Relaxed point defects in CoAl3 (C2/m)

Each is one defect in a periodic cell, named by the atoms that it adds and removes. Nearby atoms may have rearranged, and its site needn't be the most stable one. Unless it was free, the lattice is the bulk crystal's, which may come from another functional.

One interstitial He atom (Al48Co16He), relaxed in r2SCAN with the lattice free:
65
Lattice="-5.1743 -2.0304 -6.697 8.423 -6.0971 0.0101 -16.8448 -4.0632 -0.0168" pbc="T T T"
Al -21.897 -6.075 -6.679
Al -5.158 -6.122 -6.693
Al -18.49 -6.092 -6.279
Al -9.826 -8.102 -6.098
Al -1.396 -6.122 -6.079
Al -9.784 -4.061 -6.057
Al -15.451 -10.232 -6.034
Al -7.034 -8.094 -6.023
Al -15.459 -6.076 -6.038
Al -7.026 -4.042 -6.014
Co -10.671 -10.138 -5.239
Co -2.243 -8.14 -5.207
Co -10.659 -6.083 -5.221
Co -2.239 -4.082 -5.232
Al -13.026 -10.097 -4.896
Al -4.598 -8.142 -4.874
Al -13.017 -6.104 -4.913
Al -4.6 -4.097 -4.894
Co -14.486 -8.095 -4.564
Co -14.482 -4.088 -4.57
Co -6.014 -6.094 -4.549
Co -5.973 -2.035 -4.544
Al -8.445 -9.964 -4.433
Al -0.001 -8.112 -4.422
Al -8.43 -6.109 -4.432
Al -0.014 -4.262 -4.428
Al -3.165 -2.029 -4.06
Al -11.463 -8.114 -4.031
He -17.459 -6.095 -4.033
Al -3.07 -6.096 -4.03
Al -11.48 -4.073 -4.045
Al -6.786 -4.062 -3.357
Al -6.774 -8.105 -3.349
Al -15.164 -6.096 -3.331
Al 1.662 -6.117 -3.335
Al -10.485 -10.184 -2.692
Al -2.085 -8.128 -2.673
Al -10.483 -6.094 -2.668
Al -2.046 -4.041 -2.683
Al -13.557 -8.142 -2.307
Al -5.137 -6.096 -2.289
Al -13.557 -4.047 -2.343
Al -5.153 -2.035 -2.259
Co -7.551 -10.158 -2.161
Co 0.859 -8.136 -2.152
Co -7.568 -6.085 -2.158
Co 0.856 -4.069 -2.154
Al -8.977 -8.149 -1.83
Al -0.556 -6.101 -1.834
Al -8.981 -4.049 -1.835
Al -0.535 -2.017 -1.703
Co -11.333 -8.133 -1.509
Co -2.912 -6.09 -1.498
Co -11.35 -4.063 -1.503
Co -2.908 -2.034 -1.504
Al -6.547 -8.04 -0.702
Al 1.874 -6.113 -0.678
Al 4.644 -6.105 -0.672
Al -6.56 -4.071 -0.685
Al -3.763 -4.055 -0.67
Al 1.907 -2.102 -0.689
Al -3.719 -8.127 -0.59
Al -12.127 -6.096 -0.591
Al -0.005 -8.125 -0.006
Al -8.501 -6.091 -0.038

One interstitial H atom (Al48Co16H), relaxed in r2SCAN with the lattice free:
65
Lattice="-5.1605 -2.0104 -6.6828 8.4307 -6.1008 0.0062 -16.8337 -4.0288 0.011" pbc="T T T"
Al -13.581 -8.066 -6.654
Al -5.191 -6.056 -6.666
Al -13.54 -12.112 -6.64
Al -13.544 -4.017 -6.64
Al -15.44 -10.101 -5.983
Al -9.798 -8.1 -5.975
Al -7.026 -8.111 -5.964
Al -1.356 -6.057 -5.98
Al -18.181 -6.032 -6.005
Al -15.439 -6.024 -5.978
Al -9.819 -4.015 -5.987
Al -7.045 -4.009 -5.975
Co -10.661 -10.114 -5.159
Co -2.241 -8.084 -5.167
Co -10.649 -6.051 -5.165
Co -2.245 -4.024 -5.172
Al -4.607 -4.037 -4.875
Al -13.021 -10.093 -4.826
Al -4.593 -8.075 -4.841
Al -13.013 -6.049 -4.844
Co -14.418 -8.061 -4.5
Co -6.003 -6.048 -4.502
Co -14.421 -4.01 -4.502
Co -6.015 -1.994 -4.52
Al -8.419 -10.113 -4.39
Al -0.006 -8.104 -4.404
Al -8.422 -6.051 -4.368
Al 0.007 -4.013 -4.442
Al -3.101 -2.008 -4.061
Al -11.52 -8.075 -3.979
Al -3.099 -6.051 -3.986
Al -11.536 -4.017 -3.986
Al -6.781 -8.084 -3.305
Al 1.589 -6.05 -3.338
Al -15.21 -6.039 -3.313
Al -6.777 -4.016 -3.306
Al -10.49 -10.113 -2.641
Al -2.057 -8.099 -2.643
Al -10.488 -6.049 -2.634
Al -1.961 -4.074 -2.643
H -3.731 -3.068 -2.277
Al -13.582 -8.09 -2.227
Al -5.142 -6.059 -2.222
Al -13.584 -4.014 -2.226
Al -5.222 -1.854 -2.243
Co -7.575 -10.115 -2.119
Co 0.839 -8.107 -2.126
Co -7.56 -6.05 -2.116
Co 0.811 -4.038 -2.138
Al -8.981 -8.085 -1.783
Al -0.554 -6.105 -1.755
Al -8.982 -4.025 -1.779
Al -0.567 -1.991 -1.781
Co -11.338 -8.086 -1.462
Co -2.906 -6.067 -1.459
Co -11.345 -4.025 -1.46
Co -2.96 -2.051 -1.499
Al -12.225 -6.059 -0.65
Al 1.87 -6.036 -0.655
Al 1.861 -2.03 -0.663
Al -6.548 -8.083 -0.647
Al -3.79 -8.093 -0.645
Al 4.612 -6.078 -0.641
Al -6.535 -4.039 -0.65
Al -3.699 -4.076 -0.507

One interstitial F atom (Al48Co16F), relaxed in r2SCAN with the lattice free:
65
Lattice="-5.1901 -2.0323 -6.7027 8.4343 -6.0951 0.0188 -16.8764 -4.074 -0.03" pbc="T T T"
Al -15.497 -10.11 -6.085
Al -9.838 -8.14 -6.089
Al -7.038 -8.09 -6.068
Al -18.277 -6.093 -6.101
Al -15.505 -6.13 -6.079
Al -9.862 -4.072 -6.143
Al -7.055 -4.132 -6.055
Al -1.383 -6.08 -6.043
Co -2.266 -8.129 -5.257
Co -10.694 -6.111 -5.253
Co -10.7 -10.161 -5.247
Co -2.27 -4.045 -5.236
Al -13.073 -10.172 -4.954
Al -4.63 -8.161 -4.884
Al -13.06 -6.082 -4.932
Al -4.625 -4.042 -4.915
Co -14.478 -8.121 -4.595
Co -6.025 -6.108 -4.587
Co -14.491 -4.07 -4.598
Co -6.053 -2.028 -4.577
Al -8.461 -10.157 -4.486
Al -8.461 -6.092 -4.472
Al -0.038 -4.039 -4.469
Al -0.038 -8.164 -4.431
Al -11.551 -8.137 -4.066
Al -3.133 -6.093 -4.061
Al -11.515 -4.071 -4.076
Al -3.094 -2.011 -4.041
Al -6.819 -8.131 -3.386
Al -15.285 -6.084 -3.418
Al 1.526 -6.094 -3.449
Al -6.836 -4.09 -3.401
Al -10.484 -10.157 -2.702
Al -2.086 -8.119 -2.7
Al -10.52 -6.099 -2.72
Al -2.078 -4.07 -2.704
Al -13.603 -8.03 -2.351
Al -5.18 -6.087 -2.303
Al -13.616 -4.074 -2.335
Al -5.156 -2.206 -2.346
Co -7.625 -10.159 -2.197
Co 0.854 -8.124 -2.172
Co -7.595 -6.105 -2.203
Co 0.817 -4.039 -2.215
Al -8.999 -8.111 -1.857
F 3.262 -5.918 -1.887
Al -9.012 -4.076 -1.873
Al -0.573 -6.073 -1.834
Al -0.575 -2.053 -1.832
Co -11.34 -8.083 -1.527
Co -2.94 -6.111 -1.527
Co -11.374 -4.063 -1.549
Co -2.93 -2.056 -1.509
Al -6.578 -8.149 -0.719
Al -3.818 -8.134 -0.702
Al 1.812 -6.233 -0.66
Al -12.247 -6.087 -0.699
Al -6.574 -4.06 -0.722
Al -3.779 -4.089 -0.671
Al 1.864 -1.999 -0.711
Al 4.801 -6.083 -0.571
Al -0.109 -8.158 -0.058
Al -8.404 -6.091 -0.038
Al 8.383 -6.096 -0.025
Al 0.131 -4.078 -0.002

One interstitial N atom (Al48Co16N), relaxed in r2SCAN with the lattice free:
65
Lattice="-5.1964 -2.0246 -6.716 8.4495 -6.0831 0.0185 -16.8974 -4.0531 -0.0315" pbc="T T T"
Al -13.593 -8.102 -6.727
Al -5.176 -6.079 -6.713
Al -9.815 -8.111 -6.063
Al -18.285 -6.084 -6.098
Al -15.515 -6.13 -6.058
Al -15.489 -10.112 -6.04
Al -7.049 -8.084 -6.032
Al -1.346 -6.096 -6.01
Al -9.797 -4.05 -6.034
Al -7.052 -4.068 -6.034
Co -10.692 -10.14 -5.233
Co -2.27 -8.112 -5.193
Co -10.698 -6.09 -5.228
Co -2.25 -4.055 -5.216
Al -13.057 -10.156 -4.953
Al -13.066 -6.074 -4.93
Al -4.612 -4.039 -4.91
Al -4.627 -8.119 -4.839
Co -14.498 -8.094 -4.596
Co -14.492 -4.057 -4.571
Co -6.072 -2.041 -4.588
Al -8.453 -10.143 -4.469
Co -6.023 -6.081 -4.548
Al -0.012 -4.052 -4.45
Al -0.017 -8.119 -4.448
Al -8.457 -6.079 -4.446
Al -11.55 -8.116 -4.057
Al -3.11 -6.078 -4.022
Al -11.552 -4.059 -4.047
Al -3.063 -2.031 -4.021
Al -6.82 -8.11 -3.356
Al -15.259 -6.087 -3.387
Al -6.816 -4.052 -3.37
Al 1.686 -6.084 -3.316
Al -10.471 -10.124 -2.675
Al -2.042 -8.12 -2.662
Al -10.545 -6.091 -2.7
Al -2.042 -4.061 -2.666
Al -13.603 -8.225 -2.332
Al -5.172 -6.094 -2.263
Al -13.63 -4.052 -2.295
Al -5.154 -1.913 -2.334
Co -7.614 -10.138 -2.185
Co -7.584 -6.079 -2.179
Co 0.779 -3.992 -2.187
Co -7.678 -2.101 -2.19
N 3.047 -6.083 -1.948
Al -8.996 -8.081 -1.826
Al -0.559 -6.079 -1.833
Al -9.026 -4.099 -1.837
Al -0.561 -2.024 -1.818
Co -11.343 -8.084 -1.505
Co -2.926 -6.082 -1.489
Co -11.39 -4.07 -1.511
Co -2.903 -2.056 -1.489
Al 4.56 -6.084 -0.773
Al -6.564 -8.128 -0.694
Al -3.814 -8.114 -0.689
Al -12.267 -6.1 -0.682
Al -3.803 -4.05 -0.669
Al -6.578 -3.984 -0.693
Al 1.872 -2.058 -0.679
Al 1.795 -6.15 -0.563
Al -0.097 -8.133 -0.027
Al 8.403 -6.091 -0.014

One interstitial Cl atom (Al48ClCo16), relaxed in r2SCAN with the lattice free:
65
Lattice="-5.1577 -2.0463 -6.681 8.4364 -6.1249 -0.0273 -16.8702 -4.0796 0.0401" pbc="T T T"
Al -5.118 -2.063 -6.651
Al -12.399 -4.129 -6.344
Al -1.404 -6.146 -6.077
Al -9.833 -8.204 -6
Al -15.675 -6.405 -5.951
Al 1.327 -6.271 -6.021
Al -7.046 -4.042 -5.997
Al -7.137 -7.962 -5.938
Al -9.662 -4.117 -5.899
Co -2.349 -8.253 -5.267
Cl -18.373 -6.138 -5.183
Co -10.792 -6.101 -5.222
Co -2.307 -4.134 -5.168
Co -10.746 -10.202 -5.146
Al -13.11 -10.155 -4.885
Al -4.68 -8.16 -4.864
Al -13.154 -6.227 -4.874
Al -4.657 -4.142 -4.901
Co -14.457 -4.13 -4.614
Co -14.591 -8.174 -4.54
Co -6.058 -6.138 -4.537
Co -6.001 -2.076 -4.484
Al -8.456 -9.993 -4.405
Al -0.044 -8.157 -4.433
Al -8.515 -6.158 -4.392
Al -0.078 -4.414 -4.382
Al -3.141 -6.123 -4.073
Al -11.534 -8.175 -3.997
Al -11.589 -4.164 -3.89
Al -3.445 -2.057 -3.85
Al -6.81 -8.187 -3.308
Al 1.641 -6.194 -3.336
Al -15.315 -6.12 -3.32
Al -6.824 -4.105 -3.336
Al -2.193 -8.175 -2.821
Al -10.579 -10.229 -2.615
Al -10.546 -6.171 -2.596
Al -2.125 -4.115 -2.615
Al -13.633 -8.128 -2.292
Al -5.169 -6.191 -2.279
Co -7.655 -10.236 -2.16
Al -13.664 -4.127 -2.177
Co 0.785 -4.076 -2.159
Co 0.702 -8.204 -2.072
Co -7.635 -6.177 -2.139
Al -5.347 -2.092 -2.056
Al -0.59 -6.136 -1.878
Al -9.006 -4.132 -1.879
Al -9.062 -8.237 -1.837
Al -0.64 -2.036 -1.81
Co -11.418 -8.171 -1.473
Co -11.303 -4.046 -1.486
Co -3.019 -2.083 -1.473
Co -2.92 -6.24 -1.448
Al -4.049 -8.285 -0.697
Al -6.68 -8.112 -0.667
Al 4.522 -6.15 -0.743
Al 1.825 -5.863 -0.736
Al -6.616 -4.435 -0.694
Al -3.909 -4.137 -0.708
Al 1.817 -2.095 -0.715
Al -12.329 -6.057 -0.628
Al -1.362 -8.213 -0.367
Al -8.701 -6.224 -0.071
Al -0.137 -4.047 -0.04

One interstitial B atom (Al48BCo16), relaxed in r2SCAN with the lattice free:
65
Lattice="-5.1269 -2.0168 -6.673 8.4087 -6.0606 -0.0374 -16.8125 -4.0335 0.0771" pbc="T T T"
Al -19.989 -6.017 -6.38
Al -6.938 -8.161 -5.965
Al -9.626 -8.114 -5.959
Al -1.258 -5.946 -5.967
Al -15.421 -9.882 -5.864
Al -15.488 -5.958 -5.946
Al -7 -4.142 -5.892
Al -9.677 -4.009 -5.933
Co -10.552 -10.261 -5.184
Co -2.138 -8.004 -5.204
Co -10.55 -6.07 -5.165
B -18.041 -6.012 -5.15
Co -2.15 -3.798 -5.236
Al -4.537 -3.984 -4.983
Al -12.948 -10.082 -4.928
Al -4.496 -8.031 -4.894
Al -12.934 -6.045 -4.895
Co -14.323 -8.037 -4.494
Co -5.883 -6.023 -4.519
Co -14.329 -4.021 -4.487
Co -5.856 -1.982 -4.533
Al 0.092 -8.042 -4.411
Al -8.331 -6.06 -4.363
Al 0.058 -3.846 -4.409
Al -8.335 -10.181 -4.336
Al -11.456 -8.054 -4.05
Al -3.05 -5.98 -4.04
Al -11.432 -4.018 -4.028
Al -3.131 -2.019 -3.827
Al -6.661 -8.061 -3.327
Al -15.033 -6.021 -3.269
Al 1.739 -6.03 -3.34
Al -6.629 -3.991 -3.299
Al -2.08 -8.038 -2.69
Al -10.468 -10.039 -2.645
Al -10.461 -6.033 -2.646
Al -1.959 -4.039 -2.571
Al -13.423 -8.085 -2.213
Co 0.954 -8.044 -2.163
Al -5.025 -6.015 -2.248
Al -13.436 -4.002 -2.228
Co 0.902 -4.034 -2.16
Co -7.452 -6.005 -2.12
Al -5.095 -1.96 -2.133
Co -7.486 -10.062 -1.999
Al -8.863 -7.999 -1.871
Al -8.871 -3.962 -1.911
Al -0.455 -1.999 -1.891
Al -0.486 -6.107 -1.848
Co -2.832 -6.049 -1.456
Co -11.168 -4.015 -1.55
Co -11.183 -8.051 -1.406
Co -2.796 -1.949 -1.415
Al -6.478 -7.692 -0.681
Al 1.912 -5.991 -0.682
Al 1.94 -2.343 -0.725
Al -3.779 -8.232 -0.579
Al 4.623 -5.997 -0.64
Al -6.493 -4.058 -0.645
Al -3.745 -4.022 -0.617
Al -12.182 -5.848 -0.541
Al 7.61 -6.007 -0.291
Al -8.62 -5.932 -0.089
Al -0.15 -4.086 -0.078
Al -8.347 -2.017 0.014
